Relaxed point defects in B3Si (Imma)

Each is one defect in a periodic cell, named by the atoms that it adds and removes. Nearby atoms may have rearranged, and its site needn't be the most stable one. Unless it was free, the lattice is the bulk crystal's, which may come from another functional.

One interstitial H atom (B96HSi32, charge +1), loosely relaxed in r2SCAN:
129
Lattice="8.3638 0 6.2051 -8.3638 0 6.2051 0 -12.5555 0" pbc="T T T"
B 0.022 -11.698 1.412
B 0.007 -7.159 1.414
B 0.007 -5.355 1.389
B 0.013 -0.949 1.391
B 2.73 -6.264 2.133
B -2.719 -6.246 2.125
B -2.706 -0.046 2.145
B 2.731 -0.036 2.132
Si -2.073 -9.179 2.568
Si 2.296 -9.419 2.662
B -3.311 -11.249 3.115
B 3.264 -11.164 3.087
Si 0.146 -10.634 3.109
Si 0.128 -8.211 3.139
B -3.261 -7.663 3.069
B 3.271 -7.692 3.082
B -3.249 -4.862 3.115
B 3.265 -4.873 3.116
Si 0.02 -4.34 3.084
Si 0.01 -1.962 3.086
B -3.257 -1.444 3.119
B 3.263 -1.426 3.118
Si -2.236 -3.152 3.501
Si 2.259 -3.148 3.497
H -2.534 -10.337 3.558
B 2.726 -12.548 4.067
B -2.709 -6.294 4.061
B 2.732 -6.302 4.068
B -2.726 -0.036 4.087
B -4.211 -11.671 4.521
B 4.186 -11.632 4.497
B -4.167 -7.218 4.487
B 4.195 -7.219 4.486
B -4.172 -5.412 4.52
B 4.196 -5.414 4.519
B -4.195 -0.913 4.526
B 4.188 -0.88 4.524
B 0.005 -11.629 4.811
B 0.028 -7.211 4.824
B 0.018 -5.41 4.785
B 0.005 -0.882 4.781
B -1.458 -12.548 5.242
B 1.469 -12.546 5.238
B 6.906 -12.549 5.245
B -6.892 -6.311 5.239
B -1.447 -6.305 5.23
B 6.91 -6.307 5.237
B -6.902 -0.004 5.235
B 1.482 -6.298 5.25
Si -6.427 -3.154 5.804
Si 6.437 -3.15 5.805
Si -1.923 -3.147 5.804
Si 1.942 -3.145 5.807
B -7.42 -11.16 6.209
B -0.923 -11.15 6.217
B 0.934 -11.151 6.218
B 7.454 -11.164 6.219
Si -4.17 -10.622 6.196
Si 4.175 -10.607 6.189
Si -4.169 -8.233 6.18
Si 4.161 -8.219 6.184
B -7.428 -7.704 6.217
B -0.915 -7.699 6.216
B 0.946 -7.691 6.229
B 7.442 -7.703 6.213
B -7.427 -4.876 6.188
B -0.918 -4.872 6.184
B 0.938 -4.865 6.194
B 7.446 -4.874 6.185
Si -4.167 -4.345 6.22
Si 4.192 -4.333 6.216
Si -4.186 -1.973 6.23
Si 4.186 -1.956 6.218
B -7.434 -1.432 6.186
B -0.919 -1.425 6.189
B 0.935 -1.421 6.186
B 7.439 -1.428 6.195
Si 6.42 -9.448 6.488
Si -6.417 -9.43 6.578
Si -1.921 -9.423 6.605
Si 1.937 -9.427 6.608
B -6.891 -6.269 7.166
B -1.454 -6.266 7.162
B 1.469 -6.258 7.176
B 6.906 -6.263 7.163
B -6.887 -0.04 7.16
B -1.454 -0.028 7.168
B 1.47 -0.029 7.166
B 6.916 -0.03 7.179
B 0.008 -11.692 7.622
B 0.007 -7.155 7.625
B 0.004 -5.349 7.594
B 0.009 -0.943 7.594
B -4.171 -11.697 7.89
B 4.187 -11.685 7.885
B -4.171 -7.156 7.881
B 4.177 -7.138 7.877
B -4.172 -5.352 7.914
B 4.181 -5.337 7.914
B -4.169 -0.948 7.918
B 4.192 -0.944 7.916
B -2.709 -6.267 8.337
B 2.721 -6.256 8.346
B -2.708 -0.031 8.345
B 2.723 -0.031 8.344
Si -2.24 -9.427 8.907
Si 2.254 -9.422 8.915
B -3.243 -11.151 9.296
B 3.24 -11.159 9.305
Si 0.004 -10.62 9.322
Si -0.001 -8.233 9.322
B -3.24 -7.698 9.286
B 3.26 -7.697 9.285
B -3.242 -4.872 9.318
B 3.26 -4.869 9.326
Si 0.007 -4.341 9.289
Si -0.009 -1.959 9.288
B -3.246 -1.422 9.327
B 3.255 -1.436 9.315
Si 2.246 -3.151 9.7
Si -2.241 -3.149 9.706
B -2.713 -12.545 10.278
B -2.707 -6.307 10.267
B 2.73 -6.307 10.272
B 2.708 -0.013 10.267
B 0.006 -11.64 11.015
B 0.009 -7.222 11.016
B 0.01 -5.418 10.987
B -0.002 -0.889 10.99

One interstitial H atom (B96HSi32, atomic moments summing to 0.5 μB), relaxed in r2SCAN:
129
Lattice="8.3638 0 6.2051 -8.3638 0 6.2051 0 -12.5555 0" pbc="T T T"
B -0.005 -11.685 1.419
B -0.009 -7.134 1.419
B -0.012 -5.323 1.383
B -0.009 -0.94 1.382
B 2.711 -6.254 2.141
B -2.715 -6.243 2.141
B -2.713 -0.022 2.143
B 2.714 -0.008 2.138
Si -2.248 -9.41 2.702
Si 2.245 -9.409 2.704
B -3.248 -11.137 3.086
B 3.253 -11.132 3.083
Si 0.002 -10.603 3.116
Si -0.011 -8.215 3.116
B -3.25 -7.681 3.084
B 3.251 -7.689 3.086
B -3.248 -4.851 3.138
B 3.248 -4.864 3.125
Si -0.007 -4.321 3.091
Si -0.018 -1.942 3.09
B -3.248 -1.411 3.139
B 3.247 -1.401 3.122
Si 2.247 -3.131 3.499
Si -2.244 -3.132 3.574
B -2.719 -12.527 4.074
B 2.717 -12.517 4.067
B -2.718 -6.294 4.073
B 2.718 -6.3 4.069
B -4.182 -11.61 4.49
B 4.181 -11.607 4.49
B -4.18 -7.209 4.491
B 4.182 -7.212 4.49
B -4.185 -5.405 4.528
B 4.178 -5.411 4.527
B -4.188 -0.858 4.527
B 4.175 -0.852 4.526
B 0.001 -11.607 4.815
B 0.002 -7.212 4.816
B 0.008 -5.411 4.78
B 0.005 -0.852 4.779
B -6.901 -12.525 5.239
B -1.459 -12.524 5.244
B 1.465 -12.519 5.236
B 6.9 -12.525 5.232
B -6.9 -6.296 5.242
B -1.458 -6.294 5.242
B 1.466 -6.302 5.239
B 6.902 -6.292 5.231
Si 6.427 -3.131 5.731
Si -6.44 -3.133 5.8
Si 1.936 -3.133 5.807
Si -1.934 -3.132 6.019
B -7.439 -11.136 6.222
B -0.925 -11.133 6.225
B 0.932 -11.13 6.22
B 7.433 -11.138 6.221
Si -4.18 -10.6 6.186
Si 4.194 -10.603 6.189
Si -4.191 -8.218 6.187
Si 4.181 -8.216 6.189
B -7.44 -7.683 6.225
B -0.927 -7.687 6.223
B 0.93 -7.687 6.222
B 7.431 -7.682 6.219
B -7.439 -4.858 6.185
B -0.906 -4.873 6.179
B 0.936 -4.862 6.183
B 7.431 -4.852 6.166
Si -4.211 -4.329 6.22
Si 4.201 -4.32 6.215
Si -4.222 -1.934 6.219
Si 4.19 -1.942 6.215
B -7.439 -1.404 6.183
B -0.906 -1.391 6.18
B 0.935 -1.4 6.181
B 7.431 -1.412 6.168
Si -6.437 -9.41 6.605
Si -1.931 -9.409 6.608
Si 1.938 -9.41 6.602
Si 6.431 -9.409 6.603
B -1.458 -6.25 7.171
B 1.469 -6.255 7.167
B -6.909 -6.248 7.172
B 6.896 -6.241 7.162
B -6.907 -0.017 7.17
B -1.456 -0.012 7.173
B 1.472 -0.01 7.165
B 6.898 -0.02 7.164
B 0.009 -11.674 7.626
B 0.004 -7.145 7.626
B 0.01 -5.342 7.593
B 0.013 -0.921 7.592
H -2.09 -3.132 7.755
B -4.185 -11.674 7.884
B 4.192 -11.685 7.886
B -4.189 -7.145 7.884
B 4.188 -7.133 7.886
B -4.194 -5.342 7.918
B 4.192 -5.323 7.923
B -4.191 -0.922 7.918
B 4.195 -0.94 7.923
B -2.725 -6.252 8.337
B 2.726 -6.247 8.34
B -2.723 -0.013 8.339
B 2.728 -0.015 8.338
Si -2.249 -9.41 8.903
Si 2.256 -9.409 8.906
B -3.254 -11.132 9.287
B 3.26 -11.136 9.285
Si 0.01 -10.6 9.324
Si -0.001 -8.219 9.324
B -3.256 -7.686 9.285
B 3.258 -7.683 9.288
B -3.274 -4.873 9.331
B 3.259 -4.859 9.328
Si 0.041 -4.329 9.291
Si 0.03 -1.934 9.291
B -3.274 -1.39 9.332
B 3.258 -1.405 9.325
Si -2.247 -3.132 9.492
Si 2.26 -3.131 9.71
B -2.723 -12.525 10.268
B 2.719 -12.523 10.268
B -2.722 -6.295 10.267
B 2.72 -6.294 10.271
B -0.001 -11.61 11.019
B 0.001 -7.209 11.02
B 0.007 -5.405 10.983
B 0.004 -0.858 10.983

One interstitial H atom (B192HSi64, charge -1), relaxed in r2SCAN:
257
Lattice="8.3638 0 -12.4102 8.3638 0 12.4102 8.3638 -12.5555 0" pbc="T T T"
Si 14.792 -9.423 -12.013
B 16.736 -11.683 -10.99
B 8.385 -0.927 -11.018
B 12.551 -7.151 -10.726
B 12.552 -5.346 -10.696
Si 14.481 -9.423 -9.704
Si 16.73 -10.616 -9.292
B 11.623 -7.693 -9.322
B 13.478 -7.696 -9.322
B 11.632 -4.865 -9.29
B 13.48 -4.867 -9.29
Si 8.4 -1.954 -9.326
Si 10.634 -3.139 -8.918
B 14.001 -12.542 -8.349
B 19.452 -12.535 -8.343
B 11.088 -6.298 -8.343
B 14.014 -6.302 -8.343
B 12.55 -7.214 -7.917
B 12.553 -5.411 -7.885
B 16.73 -11.624 -7.598
B 8.372 -0.874 -7.635
B 15.265 -12.542 -7.18
B 18.194 -12.537 -7.17
B 9.831 -6.296 -7.17
B 15.264 -6.299 -7.165
Si 10.307 -3.139 -6.609
B 15.8 -11.148 -6.194
B 17.654 -11.145 -6.19
Si 12.545 -10.613 -6.222
Si 12.55 -8.215 -6.216
B 15.798 -7.692 -6.184
B 17.652 -7.693 -6.184
B 9.292 -4.861 -6.226
B 7.435 -4.849 -6.238
Si 12.55 -4.337 -6.186
Si 12.55 -1.94 -6.186
B 7.434 -1.429 -6.238
B 9.292 -1.417 -6.226
Si 10.298 -9.414 -5.808
Si 14.793 -9.42 -5.808
Si 18.662 -9.42 -5.808
B 6.899 -0.03 -5.252
B 9.827 -6.254 -5.243
B 15.263 -6.256 -5.236
B 9.827 -0.024 -5.243
B 16.725 -11.694 -4.79
B 8.361 -7.139 -4.79
B 16.726 -7.147 -4.782
B 8.361 -5.334 -4.825
B 16.726 -5.341 -4.811
B 8.361 -0.943 -4.825
B 12.547 -11.686 -4.526
B 20.912 -11.694 -4.517
B 12.548 -7.139 -4.518
B 12.548 -5.334 -4.482
B 4.183 -0.937 -4.497
B 12.548 -0.943 -4.482
B 11.082 -6.253 -4.065
B 14.011 -6.247 -4.056
B 5.646 -0.022 -4.072
B 11.082 -0.024 -4.065
B 14.011 -0.03 -4.055
Si 10.611 -9.414 -3.5
Si 14.48 -9.413 -3.499
Si 18.975 -9.42 -3.499
B 11.621 -11.14 -3.123
B 13.475 -11.141 -3.124
B 19.983 -11.145 -3.117
B 21.837 -11.148 -3.113
Si 16.724 -10.618 -3.092
Si 8.36 -8.215 -3.092
Si 16.728 -8.22 -3.085
B 11.619 -7.688 -3.117
B 13.473 -7.685 -3.113
B 11.617 -4.861 -3.081
B 13.475 -4.849 -3.069
Si 8.359 -4.337 -3.122
Si 16.706 -4.328 -3.112
Si 8.359 -1.94 -3.122
B 3.256 -1.416 -3.089
B 5.108 -1.413 -3.088
B 11.617 -1.417 -3.081
B 13.475 -1.429 -3.069
Si 6.116 -3.139 -2.712
Si 10.603 -3.139 -2.699
Si 14.48 -3.139 -2.595
B 11.086 -12.531 -2.144
B 14.009 -12.534 -2.143
B 19.442 -12.537 -2.138
B 22.371 -12.542 -2.127
B 5.645 -6.299 -2.143
B 11.079 -6.296 -2.138
B 14.008 -6.291 -2.127
B 19.45 -6.302 -2.144
B 12.548 -11.618 -1.718
B 20.907 -11.624 -1.71
B 12.543 -7.209 -1.71
B 12.537 -5.404 -1.673
B 4.183 -0.867 -1.686
B 12.537 -0.874 -1.673
B 16.723 -11.619 -1.391
B 8.359 -7.214 -1.391
B 16.731 -7.216 -1.388
B 8.356 -5.411 -1.422
B 16.741 -5.416 -1.423
B 8.356 -0.866 -1.422
B 9.836 -12.525 -0.968
B 15.259 -12.532 -0.965
B 18.185 -12.535 -0.964
B 23.636 -12.542 -0.959
B 6.895 -6.302 -0.965
B 9.821 -6.298 -0.964
B 15.272 -6.291 -0.959
B 18.2 -6.308 -0.968
Si 6.423 -3.139 -0.398
Si 10.276 -3.139 -0.39
Si 14.829 -3.139 -0.173
B 7.44 -11.145 0.02
B 9.296 -11.136 0.015
B 15.795 -11.137 0.014
B 17.65 -11.141 0.014
Si 12.546 -10.614 -0.017
Si 20.906 -10.616 -0.015
Si 12.543 -8.217 -0.015
Si 20.91 -8.22 -0.018
B 7.431 -7.696 0.014
B 9.286 -7.693 0.014
B 15.804 -7.688 0.02
B 17.659 -7.697 0.015
B 7.43 -4.867 -0.018
B 9.277 -4.864 -0.018
B 15.841 -4.867 -0.023
B 17.669 -4.876 -0.02
Si 4.18 -4.338 0.014
Si 12.51 -4.324 0.018
Si 12.51 -1.954 0.018
Si 4.181 -1.94 0.014
B 7.43 -1.411 -0.018
B 9.277 -1.413 -0.018
B 15.841 -1.41 -0.023
Si 10.3 -9.413 0.396
Si 14.792 -9.41 0.397
Si 18.663 -9.42 0.396
B 6.896 -6.262 0.961
B 9.819 -6.261 0.962
B 18.204 -6.267 0.962
B 15.273 -6.249 0.969
B 1.476 -0.01 0.962
B 6.896 -0.016 0.961
B 9.819 -0.016 0.962
B 15.273 -0.028 0.969
B 16.722 -11.682 1.418
B 8.358 -7.151 1.418
B 16.736 -7.15 1.42
B 16.749 -5.351 1.392
B 8.357 -5.346 1.388
B 8.357 -0.932 1.388
H 14.636 -3.139 1.551
B 12.551 -11.682 1.685
B 20.901 -11.683 1.682
B 12.537 -7.15 1.682
B 12.524 -5.351 1.71
B 4.189 -0.932 1.714
B 12.524 -0.927 1.71
B 5.649 -6.262 2.141
B 11.069 -6.267 2.14
B 19.454 -6.261 2.14
B 14 -6.249 2.134
B 2.727 -0.016 2.14
B 5.649 -0.016 2.141
B 11.069 -0.01 2.14
B 14 -0.028 2.134
Si 10.61 -9.42 2.706
Si 14.481 -9.41 2.706
Si 18.973 -9.413 2.706
B 11.623 -11.14 3.088
B 13.478 -11.137 3.088
B 19.977 -11.136 3.087
B 21.833 -11.145 3.083
Si 16.727 -10.613 3.12
Si 8.363 -8.22 3.12
Si 16.73 -8.217 3.118
B 11.613 -7.697 3.087
B 13.469 -7.688 3.083
B 11.604 -4.876 3.122
B 13.432 -4.867 3.125
Si 8.365 -4.338 3.088
Si 16.763 -4.324 3.084
Si 8.365 -1.94 3.088
B 3.268 -1.413 3.121
B 5.116 -1.411 3.12
B 11.604 -1.402 3.123
B 13.432 -1.411 3.125
Si 14.444 -3.139 3.276
Si 6.122 -3.139 3.501
Si 10.606 -3.139 3.501
B 14.014 -12.532 4.067
B 19.437 -12.525 4.071
B 11.073 -6.308 4.071
B 14.001 -6.291 4.061
B 12.55 -11.619 4.493
B 20.906 -11.617 4.491
B 12.542 -7.216 4.491
B 12.532 -5.416 4.525
B 4.19 -0.866 4.525
B 12.532 -0.862 4.525
B 16.725 -11.618 4.82
B 8.361 -7.215 4.82
B 16.73 -7.209 4.812
B 8.362 -5.41 4.788
B 16.736 -5.404 4.775
B 8.362 -0.867 4.788
B 15.264 -12.534 5.245
B 18.187 -12.531 5.247
B 9.823 -6.302 5.247
B 15.265 -6.291 5.23
Si 14.793 -3.139 5.697
Si 6.429 -3.139 5.814
Si 10.303 -3.139 5.813
B 15.798 -11.141 6.226
B 17.652 -11.14 6.226
Si 12.55 -10.619 6.194
Si 12.545 -8.22 6.188
B 15.8 -7.685 6.216
B 17.654 -7.688 6.22
B 7.437 -4.865 6.191
B 9.29 -4.862 6.191
Si 12.567 -4.328 6.215
Si 12.567 -1.95 6.214
B 7.437 -1.413 6.191
B 9.289 -1.416 6.191
Si 14.793 -9.413 6.602
B 9.826 -6.257 7.171
B 15.262 -6.247 7.158
B 6.899 -0.022 7.174
B 9.825 -0.02 7.171
B 16.726 -11.686 7.628
B 8.362 -0.937 7.599
B 12.547 -7.147 7.884
B 12.547 -5.341 7.913
B 11.084 -6.257 8.342
B 14.01 -6.256 8.339
B 11.084 -0.02 8.342
Si 14.48 -9.42 8.911
Si 16.728 -10.613 9.325
B 11.621 -7.693 9.287
B 13.475 -7.692 9.287
B 11.62 -4.862 9.322
B 13.472 -4.865 9.322
Si 8.342 -1.95 9.298
Si 10.606 -3.139 9.7
B 12.548 -7.215 10.692
B 12.547 -5.41 10.724
B 16.731 -11.617 11.022
B 8.377 -0.862 10.987
Si 10.304 -3.139 12.012
B 9.306 -1.402 12.39
